Relaxed point defects in BSe3Mo (P-3m1)

Each is one defect in a periodic cell, named by the atoms that it adds and removes. Nearby atoms may have rearranged, and its site needn't be the most stable one. Unless it was free, the lattice is the bulk crystal's, which may come from another functional.

B in place of one Mo atom (B19Mo17Se54, charge -1), loosely relaxed in r2SCAN+rVV10:
90
Lattice="9.8611 0 0 4.9305 8.5399 0 0 0 20.1384" pbc="T T T"
B 0.011 0.007 0.844
B 3.297 0.003 0.849
B 6.584 0.004 0.843
B 8.23 2.852 0.844
B 6.583 5.698 0.838
B 9.87 5.698 0.848
B 4.944 2.849 0.855
B 1.652 2.852 0.863
B 3.296 5.701 0.854
Se 3.302 1.899 1.766
Se 6.595 1.9 1.76
Se 9.867 1.901 1.765
Se 4.944 4.752 1.759
Se 8.226 4.752 1.753
Se 11.513 4.758 1.767
Se 6.583 7.594 1.752
Se 9.874 7.596 1.758
Se 13.161 7.607 1.758
Se 1.729 0.851 5.03
Se 3.228 3.765 5.017
Se 9.817 3.924 5.025
Se 8.232 6.654 5.022
Se 5.08 0.96 5.073
Se 6.566 3.774 5.062
Se 4.904 6.643 5.061
Se 11.59 6.766 5.07
Se 8.888 1.338 5.827
Mo 3.306 1.812 6.636
Mo 11.438 4.803 6.634
Mo 4.87 4.709 6.701
Mo 8.124 4.79 6.709
Mo 6.561 7.484 6.712
Mo 9.881 7.602 6.713
Mo 6.588 1.962 6.82
Mo 13.211 7.57 6.822
B 9.67 1.788 7.685
Se 1.551 0.909 8.301
Se 3.172 3.732 8.285
Se 9.785 3.737 8.303
Se 4.891 0.945 8.397
Se 6.51 3.844 8.412
Se 4.936 6.561 8.416
Se 8.224 6.648 8.395
Se 11.482 6.607 8.399
Se 8.139 0.896 8.674
Se 3.277 1.896 11.662
Se 6.56 1.902 11.672
Se 9.855 1.897 11.667
Se 4.919 4.738 11.667
Se 8.212 4.744 11.668
Se 11.494 4.743 11.665
Se 6.566 7.588 11.665
Se 9.855 7.587 11.669
Se 13.145 7.582 11.674
Mo 1.641 0.949 13.333
Mo 4.924 0.951 13.335
Mo 8.212 0.951 13.33
Mo 3.281 3.795 13.334
Mo 6.57 3.799 13.337
Mo 9.859 3.798 13.333
Mo 4.93 6.64 13.335
Mo 8.215 6.644 13.333
Mo 11.502 6.642 13.335
Se 3.277 1.895 15
Se 6.565 1.895 15
Se 9.851 1.894 14.993
Se 4.92 4.74 15.001
Se 8.213 4.743 14.995
Se 11.497 4.742 14.998
Se 6.567 7.588 14.995
Se 9.855 7.589 14.997
Se 13.143 7.59 14.995
Se 1.644 0.948 18.399
Se 4.929 0.946 18.393
Se 8.216 0.944 18.389
Se 3.286 3.79 18.405
Se 6.571 3.789 18.39
Se 9.863 3.789 18.397
Se 4.926 6.639 18.39
Se 8.217 6.637 18.39
Se 11.503 6.636 18.392
B 1.645 2.844 19.32
B 4.934 2.841 19.313
B 8.218 2.843 19.304
B 3.287 5.693 19.312
B 6.572 5.689 19.299
B 9.861 5.69 19.306
B 4.931 8.538 19.304
B 8.219 8.536 19.307
B 11.505 8.536 19.303

B in place of one Mo atom (B19Mo17Se54, charge -3), loosely relaxed in r2SCAN+rVV10:
90
Lattice="9.8611 0 0 4.9305 8.5399 0 0 0 20.1384" pbc="T T T"
B 0.037 -0.001 0.902
B 1.678 2.843 0.921
B 4.968 2.841 0.911
B 8.257 2.845 0.901
B 3.321 5.692 0.911
B 6.605 5.689 0.89
B 9.893 5.688 0.912
B 8.249 8.536 0.913
B 11.538 8.535 0.905
Se 3.328 1.895 1.832
Se 6.621 1.893 1.819
Se 9.893 1.894 1.827
Se 4.969 4.743 1.816
Se 8.245 4.744 1.818
Se 11.54 4.747 1.831
Se 6.606 7.583 1.818
Se 9.896 7.589 1.823
Se 13.186 7.598 1.82
Se 1.724 0.88 4.965
Se 5.033 0.957 5.036
Se 3.247 3.788 5.023
Se 9.833 3.92 4.971
Se 8.242 6.673 5.01
Se 11.55 6.759 5.041
Se 6.56 3.766 5.066
Se 4.882 6.657 5.065
Se 8.729 1.259 5.717
Mo 3.312 1.854 6.637
Mo 11.464 4.815 6.631
Mo 4.89 4.734 6.697
Mo 8.152 4.805 6.661
Mo 6.577 7.519 6.662
Mo 9.855 7.608 6.707
Mo 6.511 1.924 6.822
Mo 13.131 7.547 6.825
B 9.586 1.755 7.563
Se 1.499 0.953 8.215
Se 9.78 3.697 8.223
Se 3.198 3.764 8.297
Se 4.847 0.947 8.419
Se 6.536 3.848 8.383
Se 4.942 6.603 8.388
Se 11.443 6.597 8.416
Se 8.2 6.65 8.366
Se 8.101 0.897 8.635
Se 3.267 1.905 11.604
Se 6.55 1.914 11.613
Se 9.836 1.9 11.611
Se 11.486 4.747 11.607
Se 4.91 4.75 11.601
Se 8.199 4.75 11.607
Se 6.556 7.598 11.606
Se 9.845 7.602 11.614
Se 13.133 7.586 11.608
Mo 8.193 0.947 13.283
Mo 1.629 0.959 13.286
Mo 4.911 0.969 13.286
Mo 3.269 3.799 13.283
Mo 6.557 3.809 13.286
Mo 9.844 3.802 13.286
Mo 4.918 6.649 13.285
Mo 8.206 6.65 13.284
Mo 11.495 6.643 13.286
Se 9.843 7.602 14.948
Se 3.267 1.906 14.956
Se 6.556 1.907 14.955
Se 9.832 1.896 14.953
Se 11.488 4.745 14.953
Se 4.909 4.75 14.955
Se 8.196 4.75 14.951
Se 6.557 7.595 14.951
Se 13.132 7.592 14.955
Se 8.239 0.936 18.447
Se 6.597 3.779 18.44
Se 4.949 6.632 18.439
Se 8.241 6.631 18.448
Se 1.667 0.941 18.45
Se 4.952 0.935 18.452
Se 3.312 3.782 18.461
Se 9.888 3.783 18.451
Se 11.526 6.628 18.453
B 1.669 2.835 19.38
B 4.96 2.832 19.371
B 8.243 2.836 19.363
B 3.313 5.685 19.371
B 6.596 5.681 19.354
B 9.884 5.68 19.372
B 4.956 8.529 19.363
B 8.24 8.53 19.372
B 11.529 8.528 19.367

B in place of one Mo atom (B19Mo17Se54, charge -2, atomic moments summing to 0.8 μB), relaxed in r2SCAN+rVV10:
90
Lattice="9.8611 0 0 4.9305 8.5399 0 0 0 20.1384" pbc="T T T"
B 0.034 0.001 0.887
B 1.676 2.846 0.907
B 4.966 2.842 0.896
B 8.254 2.846 0.885
B 3.318 5.694 0.895
B 6.602 5.691 0.876
B 9.891 5.691 0.895
B 8.247 8.538 0.896
B 11.537 8.537 0.887
Se 3.325 1.895 1.814
Se 6.619 1.894 1.801
Se 9.89 1.895 1.809
Se 4.965 4.745 1.799
Se 8.244 4.745 1.796
Se 11.537 4.75 1.814
Se 6.604 7.584 1.8
Se 9.895 7.591 1.804
Se 13.184 7.6 1.803
Se 1.728 0.875 4.996
Se 3.231 3.778 5.033
Se 9.832 3.927 4.994
Se 8.234 6.665 5.022
Se 5.049 0.956 5.056
Se 6.556 3.768 5.072
Se 4.883 6.652 5.07
Se 11.561 6.766 5.057
Se 8.775 1.283 5.743
Mo 3.316 1.831 6.645
Mo 11.446 4.821 6.642
Mo 4.881 4.727 6.706
Mo 8.139 4.799 6.686
Mo 6.566 7.509 6.687
Mo 9.861 7.607 6.716
Mo 6.542 1.938 6.829
Mo 13.159 7.558 6.831
B 9.61 1.767 7.597
Se 1.513 0.938 8.248
Se 9.777 3.709 8.254
Se 3.184 3.754 8.295
Se 4.864 0.944 8.42
Se 6.523 3.848 8.399
Se 4.937 6.59 8.403
Se 8.204 6.649 8.384
Se 11.452 6.606 8.418
Se 8.119 0.9 8.653
Se 3.264 1.901 11.619
Se 6.547 1.906 11.627
Se 9.843 1.902 11.622
Se 4.907 4.745 11.62
Se 8.199 4.748 11.617
Se 11.482 4.743 11.617
Se 6.554 7.595 11.616
Se 9.842 7.596 11.619
Se 13.129 7.586 11.625
Mo 1.628 0.953 13.292
Mo 4.91 0.956 13.292
Mo 8.2 0.955 13.288
Mo 3.27 3.802 13.29
Mo 6.558 3.805 13.292
Mo 9.843 3.803 13.292
Mo 4.917 6.647 13.291
Mo 8.201 6.649 13.289
Mo 11.486 6.646 13.291
Se 3.266 1.903 14.958
Se 6.553 1.901 14.955
Se 9.84 1.9 14.954
Se 4.909 4.747 14.955
Se 8.195 4.748 14.954
Se 11.485 4.744 14.955
Se 6.555 7.592 14.953
Se 9.84 7.596 14.955
Se 13.127 7.593 14.952
Se 1.666 0.943 18.437
Se 4.95 0.937 18.436
Se 8.238 0.938 18.43
Se 3.309 3.784 18.445
Se 6.594 3.782 18.426
Se 9.886 3.785 18.437
Se 4.947 6.634 18.426
Se 8.238 6.633 18.434
Se 11.524 6.629 18.435
B 8.241 2.837 19.346
B 6.593 5.682 19.339
B 4.954 8.531 19.347
B 11.527 8.53 19.348
B 1.667 2.838 19.365
B 4.957 2.834 19.355
B 3.31 5.687 19.354
B 9.882 5.683 19.354
B 8.239 8.531 19.355

B in place of one Se atom (B19Mo18Se53, charge +1), loosely relaxed in r2SCAN+rVV10:
90
Lattice="9.8611 0 0 4.9305 8.5399 0 0 0 20.1384" pbc="T T T"
B 0.009 0.006 0.86
B 3.296 0.006 0.863
B 6.583 0.005 0.864
B 1.652 2.853 0.865
B 4.937 2.851 0.873
B 8.23 2.853 0.871
B 3.295 5.7 0.864
B 6.585 5.702 0.871
B 9.87 5.7 0.862
Se 3.292 1.902 1.772
Se 6.585 1.905 1.768
Se 9.875 1.9 1.77
Se 4.94 4.753 1.768
Se 8.233 4.755 1.769
Se 11.511 4.753 1.765
Se 6.582 7.605 1.768
Se 9.87 7.595 1.764
Se 13.156 7.597 1.763
Se 4.887 0.971 5.035
Se 8.239 0.957 5.021
Se 3.263 3.771 5.038
Se 6.567 3.82 5.04
Se 9.883 3.766 5.038
Se 4.926 6.693 5.019
Se 8.184 6.708 5.035
Se 11.503 6.667 5.055
B 1.687 1.011 5.945
Mo 6.568 1.902 6.688
Mo 9.77 1.9 6.725
Mo 11.502 4.745 6.688
Mo 4.904 4.773 6.688
Mo 8.233 4.775 6.675
Mo 6.514 7.544 6.719
Mo 9.837 7.621 6.689
Mo 13.16 7.624 6.705
Mo 3.341 1.939 6.757
Se 1.623 0.96 8.344
Se 6.569 3.82 8.332
Se 11.491 6.658 8.336
Se 4.963 0.954 8.394
Se 8.181 0.959 8.404
Se 3.287 3.849 8.391
Se 9.84 3.826 8.36
Se 4.9 6.646 8.401
Se 8.211 6.645 8.36
Se 3.285 1.899 11.7
Se 6.574 1.9 11.702
Se 9.861 1.9 11.699
Se 4.931 4.746 11.702
Se 8.217 4.746 11.701
Se 11.503 4.748 11.701
Se 6.574 7.592 11.698
Se 9.861 7.591 11.701
Se 13.144 7.592 11.701
Mo 1.647 0.954 13.365
Mo 4.935 0.953 13.365
Mo 8.223 0.955 13.365
Mo 3.29 3.802 13.364
Mo 6.579 3.802 13.367
Mo 9.866 3.802 13.366
Mo 4.935 6.649 13.365
Mo 8.222 6.648 13.367
Mo 11.508 6.648 13.369
Se 3.286 1.899 15.023
Se 6.573 1.898 15.024
Se 9.86 1.898 15.026
Se 4.929 4.746 15.024
Se 8.218 4.746 15.029
Se 11.504 4.745 15.03
Se 6.572 7.593 15.026
Se 9.859 7.593 15.03
Se 13.148 7.594 15.027
Se 1.639 0.944 18.411
Se 4.925 0.946 18.413
Se 8.212 0.945 18.414
Se 3.284 3.789 18.414
Se 6.569 3.79 18.419
Se 9.856 3.789 18.414
Se 4.927 6.635 18.414
Se 8.211 6.637 18.414
Se 11.501 6.637 18.412
B 1.64 2.842 19.317
B 4.927 2.842 19.324
B 8.214 2.843 19.322
B 3.283 5.686 19.316
B 6.571 5.688 19.322
B 9.858 5.689 19.313
B 8.214 8.537 19.316
B 11.498 8.537 19.316
B 14.786 8.535 19.314

Se in place of one Mo atom (B18Mo17Se55, charge -2), loosely relaxed in r2SCAN+rVV10:
90
Lattice="9.8611 0 0 4.9305 8.5399 0 0 0 20.1384" pbc="T T T"
B 3.289 5.697 0.85
B 6.578 5.696 0.847
B 0.004 0.006 0.853
B 3.291 0.003 0.854
B 6.577 0.003 0.856
B 4.934 2.853 0.852
B 8.224 2.854 0.853
B 11.505 2.854 0.853
B 9.864 5.694 0.853
Se 3.292 1.905 1.763
Se 6.58 1.906 1.765
Se 9.866 1.903 1.77
Se 4.935 4.752 1.765
Se 8.222 4.752 1.77
Se 11.509 4.752 1.772
Se 6.579 7.594 1.764
Se 9.865 7.592 1.766
Se 13.155 7.595 1.766
Se 1.802 0.923 5.044
Se 4.959 0.933 5.049
Se 8.097 0.924 5.049
Se 3.254 3.798 5.145
Se 6.561 3.819 5.135
Se 9.843 3.839 5.117
Se 8.229 6.63 5.133
Se 11.488 6.64 5.1
Se 4.931 6.655 5.129
Se 9.884 1.194 6.79
Mo 3.413 1.865 6.786
Mo 6.465 1.911 6.786
Mo 4.905 4.754 6.786
Mo 8.207 4.757 6.787
Mo 11.468 4.788 6.786
Mo 6.629 7.598 6.787
Mo 9.873 7.611 6.785
Mo 13.076 7.562 6.785
Se 3.255 3.798 8.429
Se 6.561 3.819 8.44
Se 8.232 6.628 8.441
Se 4.93 6.655 8.446
Se 1.803 0.922 8.532
Se 4.957 0.933 8.521
Se 8.094 0.924 8.526
Se 9.845 3.845 8.467
Se 11.489 6.639 8.472
Se 3.291 1.902 11.668
Se 6.577 1.903 11.67
Se 9.865 1.897 11.667
Se 4.933 4.749 11.662
Se 8.219 4.746 11.666
Se 11.501 4.747 11.665
Se 6.571 7.585 11.671
Se 9.863 7.589 11.67
Se 13.153 7.592 11.671
Mo 1.652 0.951 13.336
Mo 4.935 0.955 13.337
Mo 8.225 0.954 13.338
Mo 3.295 3.802 13.338
Mo 6.576 3.803 13.341
Mo 9.865 3.8 13.333
Mo 4.933 6.642 13.342
Mo 8.222 6.644 13.338
Mo 11.512 6.646 13.337
Se 3.289 1.899 15.002
Se 6.575 1.898 15.002
Se 9.865 1.898 14.998
Se 4.931 4.744 15.007
Se 8.219 4.745 14.998
Se 11.503 4.744 14.996
Se 6.574 7.591 15
Se 9.863 7.591 14.999
Se 13.148 7.593 15.001
Se 1.636 0.945 18.398
Se 4.924 0.944 18.399
Se 8.21 0.943 18.399
Se 3.28 3.79 18.396
Se 6.567 3.79 18.394
Se 9.853 3.79 18.392
Se 4.922 6.639 18.393
Se 8.21 6.637 18.395
Se 11.496 6.637 18.396
B 4.926 2.844 19.312
B 8.213 2.844 19.313
B 11.498 2.845 19.313
B 6.567 5.689 19.308
B 9.854 5.687 19.312
B 13.142 5.69 19.31
B 8.212 8.536 19.313
B 11.499 8.536 19.316
B 14.786 8.536 19.313

Se in place of one Mo atom (B18Mo17Se55, charge -1, atomic moments summing to 0.8 μB), loosely relaxed in r2SCAN+rVV10:
90
Lattice="9.8611 0 0 4.9305 8.5399 0 0 0 20.1384" pbc="T T T"
B 4.934 2.852 0.85
B 3.289 5.696 0.848
B 6.578 5.695 0.846
B 0.003 0.005 0.85
B 3.29 0.003 0.851
B 6.577 0.003 0.853
B 8.223 2.853 0.853
B 11.505 2.852 0.852
B 9.864 5.695 0.851
Se 3.293 1.904 1.76
Se 6.579 1.905 1.762
Se 9.866 1.902 1.766
Se 4.935 4.751 1.761
Se 8.222 4.752 1.766
Se 11.508 4.751 1.766
Se 6.579 7.594 1.76
Se 9.866 7.594 1.762
Se 13.154 7.595 1.762
Se 1.788 0.917 5.035
Se 8.097 0.92 5.04
Se 4.943 0.932 5.082
Se 3.258 3.801 5.142
Se 6.573 3.814 5.141
Se 9.846 3.85 5.139
Se 8.221 6.641 5.128
Se 11.493 6.644 5.101
Se 4.929 6.652 5.128
Se 9.882 1.181 6.787
Mo 3.373 1.882 6.786
Mo 6.484 1.898 6.786
Mo 4.911 4.756 6.787
Mo 8.233 4.771 6.789
Mo 11.469 4.791 6.789
Mo 6.621 7.598 6.788
Mo 9.869 7.59 6.788
Mo 13.081 7.568 6.786
Se 3.26 3.801 8.433
Se 6.573 3.813 8.435
Se 4.928 6.653 8.448
Se 1.789 0.917 8.54
Se 4.942 0.937 8.493
Se 8.095 0.922 8.531
Se 9.846 3.858 8.454
Se 8.224 6.641 8.45
Se 11.496 6.644 8.476
Se 3.291 1.901 11.672
Se 6.577 1.901 11.673
Se 9.864 1.897 11.67
Se 4.933 4.745 11.67
Se 8.222 4.746 11.67
Se 11.503 4.746 11.67
Se 6.574 7.589 11.674
Se 9.863 7.588 11.675
Se 13.152 7.59 11.675
Mo 1.652 0.953 13.337
Mo 4.937 0.953 13.338
Mo 8.224 0.954 13.338
Mo 3.293 3.801 13.339
Mo 6.581 3.801 13.34
Mo 9.867 3.799 13.335
Mo 4.937 6.644 13.34
Mo 8.224 6.645 13.339
Mo 11.511 6.645 13.339
Se 3.29 1.898 15.002
Se 6.575 1.899 15.003
Se 9.865 1.898 14.999
Se 4.932 4.743 15.004
Se 8.222 4.745 14.999
Se 11.505 4.744 14.999
Se 6.576 7.592 14.999
Se 9.863 7.59 15
Se 13.15 7.591 15
Se 1.636 0.944 18.397
Se 4.924 0.944 18.396
Se 8.21 0.944 18.399
Se 3.28 3.79 18.395
Se 6.567 3.789 18.393
Se 9.853 3.79 18.396
Se 4.922 6.638 18.393
Se 8.21 6.637 18.395
Se 11.496 6.637 18.395
B 4.925 2.843 19.309
B 8.211 2.844 19.312
B 11.499 2.843 19.311
B 6.567 5.689 19.306
B 9.855 5.688 19.31
B 13.142 5.689 19.308
B 8.212 8.536 19.309
B 11.498 8.535 19.312
B 14.786 8.535 19.31

Se in place of one Mo atom (B18Mo17Se55, charge +1, atomic moments summing to 0.7 μB), loosely relaxed in r2SCAN+rVV10:
90
Lattice="9.8611 0 0 4.9305 8.5399 0 0 0 20.1384" pbc="T T T"
B 0.002 0.004 0.843
B 3.29 0.004 0.841
B 6.578 0.002 0.846
B 1.645 2.849 0.84
B 4.935 2.85 0.849
B 8.222 2.846 0.845
B 3.29 5.697 0.846
B 6.575 5.695 0.84
B 9.864 5.694 0.839
Se 3.29 1.903 1.747
Se 9.866 1.901 1.749
Se 8.221 4.748 1.745
Se 11.506 4.747 1.746
Se 6.578 7.595 1.745
Se 9.865 7.593 1.745
Se 6.581 1.898 1.754
Se 4.935 4.749 1.754
Se 13.152 7.597 1.751
Se 1.708 0.803 5.06
Se 4.894 0.929 5.056
Se 8.139 0.901 5.125
Se 3.26 3.783 5.098
Se 6.562 3.785 5.119
Se 9.771 3.938 5.06
Se 4.911 6.632 5.118
Se 11.473 6.633 5.065
Se 8.236 6.658 5.051
Mo 6.491 1.858 6.74
Mo 3.318 1.855 6.77
Se 10.498 2.271 6.798
Mo 4.906 4.724 6.765
Mo 8.163 4.843 6.771
Mo 11.479 4.791 6.769
Mo 6.623 7.494 6.771
Mo 13.081 7.53 6.759
Mo 9.847 7.588 6.761
Se 8.183 0.913 8.306
Se 3.267 3.785 8.441
Se 6.564 3.771 8.409
Se 4.909 6.632 8.419
Se 1.736 0.801 8.507
Se 4.922 0.934 8.461
Se 9.774 3.956 8.502
Se 11.481 6.638 8.461
Se 8.238 6.662 8.487
Se 3.287 1.899 11.703
Se 6.577 1.895 11.696
Se 9.861 1.898 11.696
Se 4.931 4.745 11.701
Se 8.216 4.744 11.701
Se 11.506 4.744 11.701
Se 6.573 7.59 11.702
Se 9.863 7.592 11.7
Se 13.148 7.595 11.696
Mo 1.648 0.953 13.363
Mo 4.936 0.952 13.362
Mo 8.224 0.954 13.363
Mo 3.292 3.801 13.365
Mo 6.58 3.798 13.362
Mo 9.866 3.8 13.363
Mo 4.935 6.648 13.363
Mo 8.223 6.646 13.362
Mo 11.511 6.647 13.363
Se 3.288 1.898 15.022
Se 6.574 1.898 15.021
Se 9.862 1.899 15.025
Se 4.931 4.745 15.022
Se 8.218 4.745 15.023
Se 11.504 4.746 15.025
Se 6.575 7.591 15.023
Se 9.861 7.591 15.024
Se 13.148 7.592 15.024
Se 1.633 0.94 18.393
Se 4.923 0.943 18.396
Se 8.208 0.94 18.395
Se 3.28 3.788 18.397
Se 6.565 3.787 18.393
Se 9.85 3.786 18.392
Se 4.92 6.635 18.392
Se 8.208 6.635 18.389
Se 11.495 6.635 18.393
B 4.926 2.839 19.303
B 8.207 2.839 19.3
B 11.496 2.839 19.296
B 6.565 5.687 19.297
B 9.851 5.687 19.295
B 13.14 5.689 19.301
B 8.21 8.533 19.298
B 11.497 8.533 19.3
B 14.783 8.532 19.299

Se in place of one B atom (B17Mo18Se55, charge -1), loosely relaxed in r2SCAN+rVV10:
90
Lattice="9.8611 0 0 4.9305 8.5399 0 0 0 20.1384" pbc="T T T"
Se 0.041 0.012 0.43
B 6.609 0.011 0.738
B 3.312 5.716 0.738
B 9.866 5.696 0.818
B 4.928 2.847 0.872
B 8.301 2.813 0.871
B 11.451 2.855 0.936
B 6.584 5.788 0.873
B 8.205 8.49 0.941
Se 13.11 7.572 1.642
Se 6.61 1.875 1.716
Se 8.188 4.729 1.651
Se 4.927 4.792 1.718
Se 11.563 4.802 1.686
Se 9.945 7.612 1.69
Se 3.286 1.898 1.783
Se 9.879 2.338 2.156
Se 6.969 7.393 2.161
Se 1.661 0.961 5.163
Se 4.948 0.953 5.16
Se 8.236 0.962 5.157
Se 3.299 3.809 5.158
Se 6.597 3.81 5.164
Se 9.877 3.83 5.188
Se 8.257 6.638 5.191
Se 4.952 6.653 5.158
Se 11.525 6.653 5.164
Mo 3.303 1.907 6.822
Mo 6.588 1.903 6.823
Mo 9.873 1.914 6.823
Mo 4.941 4.753 6.824
Mo 11.521 4.755 6.839
Mo 6.595 7.594 6.823
Mo 9.881 7.6 6.839
Mo 13.164 7.599 6.826
Mo 8.231 4.75 6.856
Se 1.661 0.96 8.482
Se 4.945 0.965 8.488
Se 8.238 0.964 8.484
Se 3.308 3.802 8.49
Se 6.579 3.799 8.492
Se 9.882 3.804 8.502
Se 4.955 6.653 8.484
Se 8.236 6.657 8.499
Se 11.529 6.656 8.495
Se 3.275 1.891 11.683
Se 6.567 1.892 11.684
Se 9.853 1.895 11.696
Se 4.923 4.739 11.683
Se 8.219 4.743 11.691
Se 11.498 4.742 11.69
Se 6.568 7.586 11.695
Se 9.856 7.586 11.69
Se 13.141 7.587 11.699
Mo 4.923 0.949 13.346
Mo 3.285 3.792 13.346
Mo 6.577 3.797 13.342
Mo 1.64 0.948 13.354
Mo 8.211 0.953 13.355
Mo 9.861 3.797 13.357
Mo 4.93 6.635 13.354
Mo 8.217 6.641 13.356
Mo 11.495 6.638 13.356
Se 3.283 1.895 15.015
Se 6.555 1.901 15.002
Se 9.854 1.895 15.018
Se 4.925 4.727 15.003
Se 8.211 4.74 15.022
Se 11.502 4.738 15.02
Se 6.569 7.585 15.018
Se 9.854 7.591 15.02
Se 13.141 7.586 15.011
Se 8.046 1.012 18.085
Se 4.898 6.461 18.077
Se 1.626 0.938 18.291
Se 11.466 6.619 18.319
Se 4.836 0.93 18.418
Se 3.225 3.721 18.416
Se 9.84 3.767 18.389
Se 8.183 6.637 18.392
Se 6.559 3.787 18.463
B 14.616 8.44 18.674
B 13.132 5.672 19.191
B 11.477 8.536 19.192
B 4.9 2.829 19.335
B 8.24 2.784 19.313
B 6.531 5.747 19.314
B 9.84 5.68 19.279
B 11.423 2.801 19.369
B 8.14 8.49 19.372

Se in place of one B atom (B17Mo18Se55, charge -3), relaxed in r2SCAN+rVV10:
90
Lattice="9.8611 0 0 4.9305 8.5399 0 0 0 20.1384" pbc="T T T"
Se 14.753 8.502 0.413
B 8.285 2.811 0.847
B 9.862 5.696 0.827
B 11.448 2.823 0.871
B 4.94 2.857 0.892
B 6.573 5.778 0.856
B 13.154 5.771 0.86
B 8.167 8.502 0.88
B 11.573 8.511 0.86
Se 8.189 4.728 1.647
Se 11.536 4.734 1.678
Se 9.87 7.627 1.682
Se 3.275 1.894 1.755
Se 6.616 1.885 1.751
Se 4.937 4.794 1.755
Se 12.886 7.446 2.036
Se 9.88 2.234 2.052
Se 6.888 7.438 2.076
Se 8.212 0.909 5.145
Se 3.28 3.761 5.147
Se 6.578 3.759 5.145
Se 4.927 6.599 5.146
Se 11.495 6.6 5.145
Se 1.64 0.906 5.151
Se 4.929 0.902 5.152
Se 9.856 3.769 5.156
Se 8.226 6.596 5.155
Mo 3.276 1.854 6.809
Mo 6.568 1.853 6.811
Mo 9.848 1.867 6.811
Mo 4.923 4.701 6.809
Mo 8.219 4.71 6.828
Mo 11.493 4.712 6.824
Mo 6.579 7.535 6.811
Mo 9.857 7.538 6.825
Mo 13.131 7.542 6.809
Se 1.637 0.904 8.47
Se 4.925 0.911 8.473
Se 8.211 0.905 8.476
Se 3.287 3.756 8.474
Se 6.567 3.755 8.479
Se 9.855 3.755 8.491
Se 4.924 6.599 8.473
Se 8.213 6.603 8.496
Se 11.507 6.607 8.495
Se 3.291 1.876 11.658
Se 6.577 1.883 11.661
Se 9.863 1.879 11.68
Se 4.935 4.722 11.661
Se 8.225 4.726 11.671
Se 11.509 4.728 11.68
Se 6.578 7.566 11.683
Se 9.866 7.569 11.674
Se 13.159 7.571 11.677
Mo 1.666 0.942 13.342
Mo 4.931 0.938 13.33
Mo 8.212 0.941 13.34
Mo 3.299 3.765 13.332
Mo 6.582 3.783 13.332
Mo 9.864 3.781 13.345
Mo 4.94 6.602 13.34
Mo 8.23 6.616 13.346
Mo 11.513 6.627 13.343
Se 3.299 1.88 15.008
Se 6.567 1.886 14.998
Se 9.859 1.878 15.003
Se 4.933 4.714 15.002
Se 8.217 4.72 15.016
Se 11.514 4.721 15.005
Se 6.575 7.566 15.002
Se 9.863 7.576 15.007
Se 13.157 7.569 15.001
Se 1.736 1.004 18.15
Se 8.099 1.013 18.1
Se 4.924 6.512 18.099
Se 6.574 3.799 18.449
Se 9.859 3.788 18.373
Se 8.207 6.647 18.377
Se 11.503 6.643 18.376
Se 4.92 0.94 18.466
Se 3.273 3.795 18.461
B 14.768 8.531 18.658
B 8.252 2.792 19.288
B 11.466 2.805 19.309
B 9.857 5.693 19.288
B 13.166 5.749 19.298
B 6.542 5.757 19.295
B 8.157 8.53 19.316
B 11.557 8.532 19.297
B 4.929 2.85 19.356
